Relaxed structures from a DFT study of an N vacancy near the interface of Si3N4 on the polar faces of GaN

They can include metastable forms and reference structures, such as a clean host or a free molecule. Learned potentials proposed many of the starting structures, and made any amorphous part.

A periodic cell (Ga75H21N145Si50, charge +2, net moment 1 μB), relaxed in HSE06:
291
Lattice="11.4786 0 0 -0.4415 11.4701 0 -0.2932 -0.2245 23.9293" pbc="T T T"
H 7.235 10.319 0.023
N 10.16 1.236 0.442
N 0.029 6.63 0.538
N 9.186 4.405 0.68
N 6.995 1.972 0.827
N 3.838 2.718 0.832
N 0.761 3.568 0.829
N 6.133 4.986 0.755
N 2.161 8.859 0.833
N 10.535 9.638 0.782
N 4.304 11.093 0.776
N 1.683 0.436 0.869
N 3.053 5.778 0.923
N 8.308 7.358 0.928
N 5.266 8.084 0.913
N 7.416 10.411 1.012
Ga 8.746 2.502 1.231
Ga 0.397 1.687 1.345
Ga 10.14 7.84 1.331
Ga 9.234 10.982 1.297
Ga 6.525 0.278 1.432
Ga 3.375 0.909 1.436
Ga 5.685 3.177 1.388
Ga 10.951 4.876 1.4
Ga 7.851 5.557 1.438
Ga 4.761 6.252 1.371
Ga 1.767 7.034 1.353
Ga 0.832 10.187 1.377
Ga 2.573 4.07 1.453
Ga 7.017 8.624 1.531
Ga 3.905 9.352 1.464
N 0.352 1.744 3.332
N 8.797 2.507 3.265
N 10.965 4.835 3.33
N 10.104 7.849 3.307
N 9.219 10.939 3.291
N 6.531 0.197 3.398
N 3.474 0.95 3.4
N 5.649 3.266 3.364
N 2.564 3.998 3.406
N 7.873 5.551 3.371
N 4.812 6.316 3.405
N 1.685 7.094 3.352
N 3.904 9.368 3.423
N 0.811 10.124 3.361
N 7.004 8.617 3.475
Ga 7.016 2.003 3.932
Ga 3.004 5.801 3.945
Ga 5.229 8.086 3.881
Ga 1.677 0.457 3.966
Ga 10.091 1.242 3.978
Ga 3.898 2.737 4.013
Ga 0.794 3.509 3.984
Ga 9.214 4.265 3.968
Ga 6.115 5.019 4
Ga -0.06 6.597 4.004
Ga 8.363 7.323 3.993
Ga 2.102 8.86 4.004
Ga 10.525 9.649 3.961
Ga 7.462 10.449 3.982
Ga 4.346 11.177 4.036
N 10.091 1.228 5.947
N 7.01 1.981 5.917
N 0.8 3.51 5.944
N 9.21 4.277 5.925
N 6.124 5.029 5.949
N 3.011 5.809 5.928
N 8.345 7.333 5.943
N 10.518 9.644 5.929
N 7.452 10.425 5.944
N 1.686 0.456 5.952
N 3.903 2.749 5.971
N -0.064 6.578 5.955
N 2.121 8.866 5.959
N 4.35 11.164 5.987
Ga 6.565 0.219 6.61
Ga 3.425 0.992 6.625
Ga 0.374 1.734 6.623
Ga 8.764 2.495 6.585
Ga 5.68 3.209 6.595
Ga 2.55 3.998 6.602
Ga 10.973 4.783 6.593
Ga 7.894 5.541 6.576
Ga 1.7 7.078 6.605
Ga 10.134 7.873 6.608
Ga 7.204 8.683 6.629
Ga 0.777 10.168 6.624
Ga 9.238 10.935 6.616
Ga 4.729 6.087 6.655
Ga 3.741 9.516 6.673
N 8.757 2.494 8.532
N 5.666 3.237 8.536
N 10.991 4.788 8.538
N 7.879 5.561 8.499
N 4.787 6.287 8.533
N 1.714 7.086 8.534
N 10.105 7.902 8.546
N 6.99 8.623 8.505
N 3.893 9.353 8.543
N 6.547 0.194 8.557
N 3.447 0.962 8.57
N 0.388 1.724 8.589
N 2.577 4.018 8.551
N 0.814 10.142 8.584
N 9.211 10.904 8.566
Ga 9.21 4.292 9.139
Ga 8.345 7.334 9.141
Ga 5.231 8.077 9.145
Ga 10.086 1.228 9.204
Ga 6.997 1.983 9.201
Ga 3.896 2.749 9.229
Ga 6.145 5 9.181
Ga 2.989 5.793 9.223
Ga -0.061 6.592 9.151
Ga 2.111 8.849 9.246
Ga 7.445 10.416 9.214
Ga 4.326 11.158 9.201
Ga 1.702 0.44 9.29
Ga 0.829 3.509 9.251
Ga 10.542 9.679 9.304
N 8.34 7.374 11.037
N 10.059 1.238 11.134
N 9.198 4.338 11.052
N 6.14 4.979 11.111
N 3.006 5.799 11.148
N -0.061 6.63 11.06
N 5.244 8.04 11.062
N 4.28 11.083 11.117
N 6.991 1.96 11.155
N 3.896 2.751 11.17
N 0.829 3.525 11.235
N 2.147 8.828 11.181
N 7.426 10.39 11.161
N 1.712 0.418 11.251
N 10.55 9.739 11.318
Ga 6.475 0.159 11.734
Ga 8.774 2.562 11.708
Ga 10.96 4.862 11.668
Ga 7.873 5.617 11.732
Ga 4.797 6.245 11.721
Ga 10.091 7.893 11.746
Ga 6.996 8.581 11.717
Ga 5.663 3.208 11.795
Ga 1.671 7.047 11.832
Ga 3.932 9.273 11.768
Ga 3.479 0.955 11.872
Ga 0.352 1.706 11.851
Ga 2.604 4.044 11.938
Ga 9.126 11.002 11.892
Ga 0.929 10.101 12.026
H 3.695 1.091 13.444
H 0.218 1.502 13.39
N 6.112 0.016 13.56
N 8.949 2.947 13.551
N 10.8 5.192 13.591
N 8.087 5.766 13.635
N 5.02 6.088 13.605
N 9.994 7.808 13.632
N 6.982 8.266 13.593
N 1.397 7.127 13.741
N 4.06 8.671 13.738
N 2.954 4.274 13.803
N 9.034 -0.01 13.935
N 5.582 3.122 13.875
H -0.015 4.528 14.019
N 1.566 9.81 13.955
H 6.552 3.38 14.093
Si 9.159 4.566 14.088
H 4.267 9.601 14.133
Si 8.4 7.408 14.159
Si 5.497 7.596 14.203
Si -0.221 6.829 14.274
Si 4.555 4.638 14.37
H 0.465 2.647 14.475
Si 2.382 8.332 14.488
H 9.332 10.97 14.493
Si 5.628 1.337 14.61
Si 6.969 11.175 14.629
Si 8.853 1.715 14.72
N 0.561 3.399 15.157
N 7.278 1.369 15.296
Si 2.182 3.908 15.279
Si 0.903 10.596 15.255
N 1.533 0.801 15.508
N 9.212 4.316 15.75
N 10.68 10.645 15.674
N 3.378 2.74 15.848
N 4.67 0.467 15.907
N 10.116 1.833 15.906
N 5.695 7.643 15.908
N 8.468 7.849 15.859
N 6.593 10.167 15.928
N -0.39 6.779 16.016
N 4.707 4.829 16.095
Si 10.624 3.457 16.178
N 2.81 8.039 16.169
Si -0.087 0.8 16.285
Si 3.03 1.178 16.282
H 9.043 5.097 16.368
N 1.953 5.253 16.405
Si 7.04 8.582 16.444
Si 9.806 7.576 16.901
Si 4.38 7.926 16.904
N 1.291 10.019 16.889
Si 5.278 10.861 16.923
Si 4.539 3.338 16.991
H 6.424 2.053 17.079
Si 3.446 5.391 17.209
Si 0.496 5.746 17.159
Si -0.361 10.19 17.294
N 4.248 9.575 17.523
N 11.075 4.211 17.618
Si 2.515 9.163 17.598
N 5.691 2.35 17.726
H 6.81 6.046 17.849
N 2.595 1.354 17.926
N 10.305 8.908 17.936
N -0.137 0.307 18.001
N 9.402 6.426 18.092
N 4.065 6.697 18.104
N 6.848 0.113 18.176
N 3.503 4.001 18.208
N 7.086 8.763 18.155
H 2.046 0.613 18.334
N 0.605 6.745 18.589
H 8.749 2.141 18.67
Si 7.933 5.988 18.8
Si 2.678 2.726 18.939
Si 7.373 10.356 18.879
N 9.657 2.205 19.12
Si 10.069 3.887 19.055
Si 5.909 1.27 19.155
N 8.362 4.423 19.343
N 2.115 8.845 19.332
Si 10.369 0.679 19.413
Si 10.57 6.511 19.376
N 8.982 10.668 19.498
Si 10.113 9.294 19.635
Si 6.505 8.118 19.717
Si 4.278 6.275 19.823
Si 1.608 7.264 19.933
N 4.986 -0.075 19.961
N 1.307 3.028 19.969
N 3.818 2.288 20.125
N 10.936 4.977 20.082
N 5.432 4.901 20.188
N 2.567 5.859 20.272
N 7.5 6.855 20.252
N 9.899 7.772 20.32
N 4.899 7.921 20.272
N 6.645 9.747 20.319
N 6.401 2.473 20.37
Si 7.113 4.04 20.432
N 2.145 0.315 20.505
Si 1.135 4.658 20.607
N -0.022 9.885 20.587
Si 1.721 10.059 20.572
Si 3.778 0.726 20.797
Si 4.9 3.359 20.754
Si 4.788 9.73 20.799
Si 1.137 1.597 21.047
N 10.996 0.933 21.135
H -0.38 10.697 21.102
Si 8.692 7.371 21.466
H 0.153 8.223 21.497
N 0.7 7.364 21.551
N 3.144 9.88 21.672
Si 7.268 10.082 21.913
N 8.375 0.271 22.15
N 7.366 4.299 22.174
N 0.782 4.829 22.323
N 8.199 8.731 22.339
H 7.562 0.829 22.427
N 4.519 3.63 22.416
N 9.546 6.025 22.365
N 5.537 10.137 22.409
N 4.076 0.934 22.477
Si 9.811 1.255 22.482
N 1.676 2.296 22.539
N 10.122 3.03 22.523
H 5.487 6.125 22.57
Si -0.167 6.232 22.625
Si 8.973 4.395 22.825
Si 5.79 4.721 22.919
Si 4.056 10.824 22.941
Si 3.426 2.403 23.032
Si 0.38 3.35 23.03
H 1.921 8.636 23.741
H 10.17 9.395 23.692
H 7.969 7.301 23.846
H 5.018 7.923 23.823

A periodic cell (Ga75H21N145Si50, charge -2, net moment 1 μB), relaxed in HSE06:
291
Lattice="11.4786 0 0 -0.4415 11.4701 0 -0.2932 -0.2245 23.9293" pbc="T T T"
N 10.196 1.241 0.429
N 0.067 6.635 0.523
N 9.203 4.41 0.678
N 7.001 1.986 0.817
N 3.859 2.714 0.85
N 0.789 3.578 0.833
N 6.149 4.994 0.773
N 10.58 9.645 0.781
N 4.328 11.079 0.792
N 1.722 0.437 0.859
N 3.104 5.787 0.895
N 8.357 7.341 0.877
N 5.301 8.089 0.872
N 2.219 8.863 0.867
N 7.458 10.469 0.966
Ga 8.751 2.505 1.269
Ga 10.174 7.848 1.344
Ga 9.279 10.991 1.322
Ga 0.436 1.686 1.367
Ga 5.708 3.194 1.444
Ga 10.97 4.88 1.422
Ga 1.815 7.033 1.381
Ga 7.065 8.65 1.433
Ga 0.882 10.186 1.411
Ga 6.544 0.295 1.479
Ga 3.406 0.897 1.487
Ga 2.613 4.097 1.484
Ga 7.867 5.569 1.468
Ga 4.79 6.298 1.473
Ga 3.976 9.325 1.558
N 0.386 1.752 3.338
N 8.806 2.515 3.277
N 10.979 4.834 3.339
N 10.162 7.853 3.292
N 7.15 8.668 3.305
N 9.279 10.968 3.283
N 6.543 0.212 3.416
N 3.511 0.935 3.433
N 5.664 3.294 3.398
N 2.595 4.009 3.418
N 7.884 5.562 3.38
N 4.851 6.391 3.437
N 1.716 7.088 3.355
N 0.859 10.124 3.372
N 3.983 9.328 3.473
Ga 1.706 0.452 4.004
Ga 10.116 1.258 3.998
Ga 7.016 2.013 3.985
Ga 0.822 3.519 4.011
Ga 9.214 4.281 3.993
Ga 3.058 5.825 4.01
Ga -0.026 6.601 4.022
Ga 8.396 7.357 3.978
Ga 2.167 8.852 4.048
Ga 10.565 9.654 3.976
Ga 7.507 10.453 3.971
Ga 3.917 2.732 4.054
Ga 6.099 5.08 4.071
Ga 4.37 11.118 4.113
Ga 5.46 8.149 4.203
N 9.177 4.28 5.943
N 8.376 7.342 5.919
N 10.521 9.655 5.933
N 7.481 10.469 5.922
N 1.688 0.454 5.974
N 10.092 1.24 5.959
N 6.969 2.009 5.951
N 3.896 2.705 6.002
N 0.786 3.499 5.963
N 6.029 5.146 6.011
N 2.946 5.752 5.954
N -0.092 6.568 5.964
N 2.056 8.856 5.979
N 4.338 11.019 6.051
Ga 6.912 8.619 6.324
Ga 6.538 0.187 6.591
Ga 3.465 0.898 6.635
Ga 0.374 1.726 6.631
Ga 8.74 2.493 6.586
Ga 5.643 3.303 6.605
Ga 2.558 3.99 6.612
Ga 10.951 4.782 6.591
Ga 7.841 5.587 6.555
Ga 1.675 7.063 6.599
Ga 10.093 7.883 6.59
Ga 0.795 10.151 6.626
Ga 9.213 10.92 6.599
Ga 4.609 6.517 6.666
Ga 3.878 9.089 6.69
N 6.926 8.609 8.39
N 8.739 2.494 8.545
N 7.857 5.563 8.501
N 10.079 7.902 8.545
N 6.524 0.191 8.561
N 3.428 0.961 8.597
N 0.37 1.718 8.611
N 5.648 3.233 8.56
N 2.551 4.005 8.578
N 10.969 4.784 8.551
N 4.751 6.26 8.628
N 1.684 7.078 8.554
N 3.845 9.363 8.643
N 0.791 10.149 8.607
N 9.189 10.903 8.567
Ga 9.179 4.301 9.122
Ga -0.089 6.597 9.137
Ga 8.28 7.372 9.067
Ga 5.202 8.073 9.136
Ga 7.405 10.36 9.125
Ga 10.062 1.22 9.189
Ga 6.974 1.969 9.181
Ga 3.879 2.745 9.219
Ga 0.808 3.505 9.245
Ga 6.106 5.014 9.159
Ga 2.977 5.787 9.221
Ga 2.094 8.851 9.244
Ga 4.3 11.137 9.18
Ga 1.691 0.437 9.294
Ga 10.519 9.673 9.272
N 8.317 7.378 11.008
N 10.047 1.238 11.137
N 9.18 4.335 11.056
N 6.131 4.977 11.122
N -0.084 6.63 11.066
N 5.235 8.041 11.091
N 7.411 10.376 11.126
N 4.264 11.095 11.134
N 6.978 1.952 11.162
N 3.883 2.756 11.19
N 2.978 5.796 11.173
N 2.118 8.824 11.207
N 1.713 0.43 11.302
N 0.809 3.523 11.251
N 10.539 9.736 11.317
Ga 10.941 4.862 11.646
Ga 6.472 0.14 11.705
Ga 8.755 2.558 11.695
Ga 7.857 5.625 11.701
Ga 4.782 6.244 11.698
Ga 10.062 7.894 11.715
Ga 6.982 8.582 11.701
Ga 3.913 9.274 11.734
Ga 5.661 3.217 11.775
Ga 1.649 7.046 11.826
Ga 9.108 10.986 11.829
Ga 3.495 0.965 11.858
Ga 0.33 1.709 11.854
Ga 2.584 4.047 11.929
Ga 0.905 10.101 12.015
H 0.173 1.539 13.403
N 6.095 -0.035 13.543
H 3.894 1.167 13.491
N 8.929 2.946 13.554
N 10.782 5.192 13.59
N 8.074 5.77 13.627
N 4.998 6.087 13.607
N 9.978 7.807 13.624
N 6.97 8.267 13.599
N 2.937 4.261 13.811
N 1.382 7.123 13.755
N 4.043 8.659 13.753
N 5.562 3.131 13.867
N 8.997 0.005 13.956
H -0.028 4.532 14.005
N 1.565 9.806 13.981
H 6.531 3.367 14.102
Si 9.14 4.566 14.073
Si 8.386 7.406 14.145
H 4.253 9.598 14.119
Si 5.48 7.594 14.19
Si -0.238 6.829 14.26
Si 4.545 4.631 14.354
Si 5.523 1.304 14.526
H 0.438 2.657 14.457
Si 2.373 8.328 14.488
H 9.3 10.975 14.481
Si 6.936 11.185 14.628
Si 8.802 1.711 14.715
N 0.545 3.388 15.165
N 7.21 1.375 15.267
Si 2.168 3.896 15.278
Si 0.894 10.591 15.265
N 1.512 0.799 15.515
N 9.194 4.324 15.743
N 10.67 10.639 15.685
N 4.633 0.436 15.906
N 10.079 1.832 15.912
N 3.356 2.724 15.857
N 5.685 7.637 15.907
N 8.46 7.849 15.858
N 6.576 10.168 15.932
N -0.401 6.779 16.013
N 4.694 4.814 16.09
Si 10.599 3.453 16.168
N 2.795 8.03 16.184
Si -0.114 0.801 16.276
Si 3.013 1.162 16.289
H 9.046 5.117 16.351
N 1.945 5.239 16.412
Si 7.027 8.582 16.433
Si 9.799 7.578 16.895
Si 4.372 7.917 16.903
N 1.288 10.029 16.909
Si 5.261 10.857 16.916
H 6.386 2.015 17.04
Si 4.529 3.323 16.978
Si 0.486 5.743 17.149
Si 3.443 5.378 17.207
Si -0.365 10.199 17.303
N 4.243 9.564 17.531
N 11.057 4.207 17.608
Si 2.509 9.156 17.601
N 5.68 2.333 17.71
H 6.815 6.044 17.843
N 2.588 1.343 17.936
N 10.302 8.91 17.935
N -0.149 0.315 18.001
N 9.402 6.428 18.09
N 4.066 6.684 18.102
N 7.084 8.761 18.149
N 6.842 0.112 18.173
N 3.503 3.989 18.206
H 2.041 0.606 18.351
N 0.607 6.742 18.579
H 8.738 2.14 18.682
Si 7.934 5.987 18.798
Si 2.684 2.716 18.946
Si 7.367 10.354 18.872
Si 10.063 3.885 19.049
Si 5.901 1.272 19.149
N 9.65 2.205 19.122
N 8.359 4.423 19.34
N 2.114 8.838 19.334
Si 10.369 0.683 19.422
Si 10.576 6.507 19.371
N 8.979 10.669 19.492
Si 10.11 9.294 19.635
Si 6.506 8.119 19.716
Si 4.282 6.267 19.821
Si 1.608 7.257 19.931
N 4.983 -0.073 19.953
N 1.312 3.023 19.966
N 3.829 2.28 20.125
N 10.941 4.971 20.067
N 5.431 4.894 20.173
N 7.506 6.855 20.245
N 2.569 5.852 20.262
N 9.907 7.768 20.309
N 4.901 7.916 20.267
N 6.642 9.748 20.31
N 6.406 2.476 20.358
Si 7.117 4.043 20.444
N 2.149 0.311 20.511
Si 1.133 4.65 20.61
N -0.021 9.888 20.578
Si 1.727 10.055 20.578
Si 3.783 0.719 20.814
Si 4.905 3.356 20.765
Si 4.789 9.739 20.802
N 11.002 0.931 21.129
Si 1.142 1.596 21.057
H -0.377 10.705 21.09
N 0.707 7.355 21.533
Si 8.707 7.367 21.462
H 0.16 8.213 21.488
N 3.15 9.882 21.668
Si 7.273 10.086 21.908
N 8.383 0.277 22.139
N 7.375 4.299 22.175
N 0.788 4.825 22.313
N 9.563 6.021 22.347
N 8.22 8.744 22.296
N 4.532 3.621 22.42
N 5.54 10.145 22.391
H 7.58 0.827 22.46
N 4.087 0.926 22.485
Si 9.827 1.254 22.515
N 1.692 2.299 22.536
N 10.14 3.033 22.513
H 5.497 6.101 22.554
Si -0.148 6.232 22.646
Si 8.985 4.392 22.84
Si 0.396 3.351 23.046
Si 5.796 4.714 22.96
Si 4.067 10.816 22.976
Si 3.444 2.394 23.064
H 10.233 9.416 23.691
H 8.049 7.197 23.794
H 4.974 7.896 23.785
H 2.002 8.65 23.778
H 7.004 10.299 23.906

A periodic cell (Ga75H21N145Si50, charge +3), relaxed in HSE06:
291
Lattice="11.4786 0 0 -0.4415 11.4701 0 -0.2932 -0.2245 23.9293" pbc="T T T"
H 7.223 10.371 0.009
N 10.159 1.24 0.437
N 0.027 6.628 0.536
N 9.185 4.403 0.675
N 6.136 4.982 0.744
N 6.993 1.975 0.832
N 3.835 2.722 0.826
N 0.757 3.568 0.825
N 2.146 8.859 0.813
N 10.528 9.639 0.776
N 4.302 11.105 0.768
N 1.68 0.438 0.871
N 3.042 5.776 0.919
N 8.316 7.349 0.914
N 5.263 8.087 0.921
N 7.417 10.429 0.999
Ga 8.747 2.503 1.219
Ga 0.393 1.691 1.335
Ga 4.757 6.229 1.324
Ga 1.76 7.035 1.341
Ga 10.146 7.837 1.321
Ga 9.235 10.992 1.283
Ga 6.518 0.284 1.428
Ga 3.372 0.917 1.425
Ga 5.681 3.178 1.377
Ga 2.565 4.065 1.443
Ga 10.948 4.876 1.391
Ga 7.851 5.551 1.43
Ga 3.879 9.372 1.421
Ga 0.822 10.19 1.364
Ga 7.047 8.638 1.477
N 0.349 1.745 3.327
N 8.795 2.509 3.262
N 10.962 4.835 3.326
N 1.685 7.096 3.347
N 10.103 7.849 3.302
N 9.216 10.94 3.284
N 6.527 0.195 3.398
N 3.472 0.952 3.396
N 5.647 3.265 3.36
N 2.561 3.998 3.401
N 7.87 5.552 3.368
N 4.808 6.301 3.392
N 7.012 8.62 3.449
N 3.892 9.375 3.402
N 0.807 10.124 3.356
Ga 5.23 8.085 3.626
Ga 7.017 2.002 3.921
Ga 2.998 5.799 3.929
Ga 10.521 9.65 3.949
Ga 1.673 0.459 3.954
Ga 10.089 1.245 3.967
Ga 3.896 2.739 4.003
Ga 0.788 3.508 3.973
Ga 9.214 4.264 3.963
Ga 6.117 5.014 3.99
Ga -0.06 6.595 3.995
Ga 8.365 7.32 3.977
Ga 2.093 8.86 3.991
Ga 7.462 10.453 3.966
Ga 4.342 11.182 4.024
N 1.684 0.456 5.948
N 10.092 1.237 5.939
N 7.015 1.968 5.911
N 0.791 3.508 5.937
N 9.207 4.28 5.923
N 6.129 5.021 5.944
N 3.007 5.807 5.921
N -0.052 6.572 5.949
N 8.355 7.327 5.933
N 10.503 9.642 5.923
N 7.455 10.431 5.934
N 3.903 2.762 5.966
N 2.107 8.866 5.952
N 4.348 11.171 5.979
Ga 6.565 0.216 6.619
Ga 3.414 1.019 6.624
Ga 0.371 1.736 6.623
Ga 8.764 2.498 6.585
Ga 5.691 3.18 6.594
Ga 2.526 3.984 6.601
Ga 10.969 4.781 6.593
Ga 7.896 5.537 6.584
Ga 1.703 7.076 6.614
Ga 10.163 7.861 6.607
Ga 0.745 10.177 6.624
Ga 9.251 10.96 6.616
Ga 4.686 5.907 6.718
Ga 7.391 8.734 6.693
Ga 3.6 9.647 6.74
N 8.757 2.493 8.53
N 5.666 3.236 8.533
N 2.576 4.018 8.548
N 10.992 4.786 8.535
N 7.879 5.559 8.502
N 4.785 6.277 8.542
N 1.714 7.085 8.537
N 10.104 7.901 8.543
N 6.996 8.623 8.51
N 6.547 0.192 8.56
N 3.447 0.96 8.566
N 0.387 1.723 8.586
N 3.887 9.357 8.551
N 0.812 10.14 8.581
N 9.208 10.903 8.563
Ga 9.214 4.287 9.145
Ga 5.23 8.075 9.142
Ga 10.086 1.229 9.211
Ga 6.999 1.983 9.21
Ga 3.896 2.75 9.237
Ga 6.156 4.99 9.203
Ga 2.976 5.789 9.244
Ga -0.063 6.587 9.159
Ga 8.354 7.321 9.161
Ga 7.447 10.428 9.237
Ga 4.33 11.17 9.224
Ga 1.699 0.439 9.296
Ga 0.826 3.506 9.259
Ga 2.098 8.844 9.269
Ga 10.539 9.679 9.315
N 8.341 7.372 11.045
N 10.058 1.236 11.136
N 9.199 4.337 11.054
N 6.141 4.975 11.121
N -0.061 6.629 11.062
N 5.244 8.039 11.053
N 4.281 11.082 11.127
N 1.711 0.415 11.25
N 6.991 1.96 11.157
N 3.896 2.749 11.172
N 0.829 3.523 11.236
N 3.005 5.798 11.156
N 2.147 8.825 11.189
N 7.427 10.391 11.171
N 10.549 9.738 11.32
Ga 6.476 0.161 11.748
Ga 8.776 2.562 11.716
Ga 10.96 4.86 11.677
Ga 7.875 5.614 11.746
Ga 4.798 6.244 11.729
Ga 6.995 8.58 11.724
Ga 5.662 3.203 11.81
Ga 1.669 7.044 11.845
Ga 10.094 7.892 11.756
Ga 3.933 9.271 11.779
Ga 3.474 0.955 11.883
Ga 0.352 1.704 11.856
Ga 2.604 4.04 11.949
Ga 9.127 11.003 11.911
Ga 0.929 10.101 12.039
H 3.675 1.089 13.45
H 0.221 1.497 13.393
N 6.112 0.02 13.568
N 8.95 2.947 13.554
N 10.801 5.19 13.595
N 8.089 5.765 13.642
N 5.022 6.088 13.607
N 9.996 7.807 13.636
N 6.982 8.263 13.594
N 1.398 7.127 13.746
N 4.063 8.671 13.739
N 2.956 4.274 13.806
N 9.039 -0.013 13.937
N 5.585 3.121 13.879
H -0.013 4.526 14.027
N 1.569 9.81 13.954
H 6.555 3.379 14.097
Si 9.161 4.565 14.097
H 4.27 9.599 14.137
Si 8.402 7.408 14.166
Si 5.499 7.595 14.209
Si -0.219 6.827 14.281
Si 4.557 4.638 14.376
H 0.468 2.645 14.48
Si 2.383 8.332 14.493
H 9.336 10.969 14.5
Si 5.636 1.339 14.625
Si 6.973 11.175 14.636
Si 8.857 1.716 14.727
N 0.563 3.4 15.159
N 7.285 1.368 15.302
Si 2.184 3.907 15.284
Si 0.905 10.597 15.256
N 1.536 0.802 15.507
N 10.682 10.645 15.672
N 3.383 2.741 15.849
N 9.214 4.313 15.756
N 4.673 0.468 15.912
N 10.121 1.833 15.908
N 5.698 7.642 15.91
N 8.47 7.85 15.861
N 6.595 10.166 15.93
N -0.388 6.778 16.019
N 4.711 4.83 16.098
Si 10.629 3.456 16.184
N 2.813 8.04 16.17
Si -0.082 0.799 16.286
Si 3.033 1.179 16.284
H 9.043 5.093 16.376
N 1.956 5.254 16.406
Si 7.042 8.581 16.447
Si 9.808 7.576 16.904
Si 4.382 7.926 16.908
N 1.293 10.019 16.887
Si 5.28 10.86 16.927
Si 4.542 3.339 16.995
H 6.431 2.057 17.083
Si 3.448 5.393 17.211
Si 0.499 5.746 17.162
Si -0.359 10.188 17.293
N 4.25 9.574 17.526
N 11.08 4.211 17.622
Si 2.517 9.164 17.6
N 5.696 2.351 17.729
H 6.81 6.046 17.849
N 2.594 1.355 17.926
N 10.307 8.907 17.936
N -0.134 0.305 18.001
N 9.404 6.425 18.093
N 4.066 6.698 18.106
N 6.852 0.112 18.177
N 3.506 4.003 18.21
N 7.087 8.761 18.157
H 2.039 0.617 18.33
N 0.607 6.745 18.591
H 8.755 2.141 18.659
Si 7.933 5.987 18.799
Si 2.676 2.728 18.937
Si 7.376 10.354 18.879
N 9.658 2.204 19.119
Si 10.071 3.886 19.056
Si 5.914 1.267 19.154
N 8.363 4.422 19.341
N 2.117 8.846 19.333
Si 10.37 0.678 19.409
Si 10.57 6.511 19.376
N 8.984 10.667 19.498
Si 10.116 9.294 19.635
Si 6.505 8.116 19.716
Si 4.278 6.276 19.824
Si 1.61 7.265 19.932
N 4.988 -0.075 19.961
N 1.305 3.029 19.968
N 3.814 2.291 20.125
N 10.936 4.978 20.085
N 5.434 4.902 20.192
N 2.569 5.86 20.274
N 7.501 6.854 20.253
N 9.901 7.772 20.321
N 4.899 7.921 20.274
N 6.645 9.745 20.319
N 6.401 2.471 20.37
Si 7.115 4.037 20.426
N 2.145 0.315 20.503
Si 1.136 4.66 20.604
N -0.021 9.885 20.59
Si 1.721 10.06 20.571
Si 4.9 3.358 20.749
Si 3.777 0.729 20.79
Si 4.789 9.728 20.796
Si 1.137 1.598 21.042
N 10.997 0.934 21.132
H -0.379 10.697 21.104
Si 8.692 7.372 21.462
H 0.155 8.226 21.498
N 0.702 7.367 21.554
N 3.146 9.881 21.672
Si 7.272 10.08 21.908
N 8.376 0.27 22.144
N 7.368 4.297 22.169
N 0.784 4.83 22.323
N 8.199 8.729 22.344
H 7.559 0.837 22.389
N 4.519 3.634 22.413
N 9.545 6.026 22.366
N 5.54 10.136 22.412
N 4.077 0.939 22.472
Si 9.811 1.256 22.469
N 1.674 2.296 22.538
N 10.122 3.03 22.52
H 5.489 6.131 22.572
Si -0.168 6.232 22.615
Si 8.975 4.395 22.817
Si 5.794 4.721 22.9
Si 4.059 10.83 22.928
Si 3.424 2.407 23.022
Si 0.378 3.35 23.022
H 1.895 8.632 23.719
H 10.16 9.393 23.685
H 7.99 7.277 23.829
H 5.013 7.93 23.829
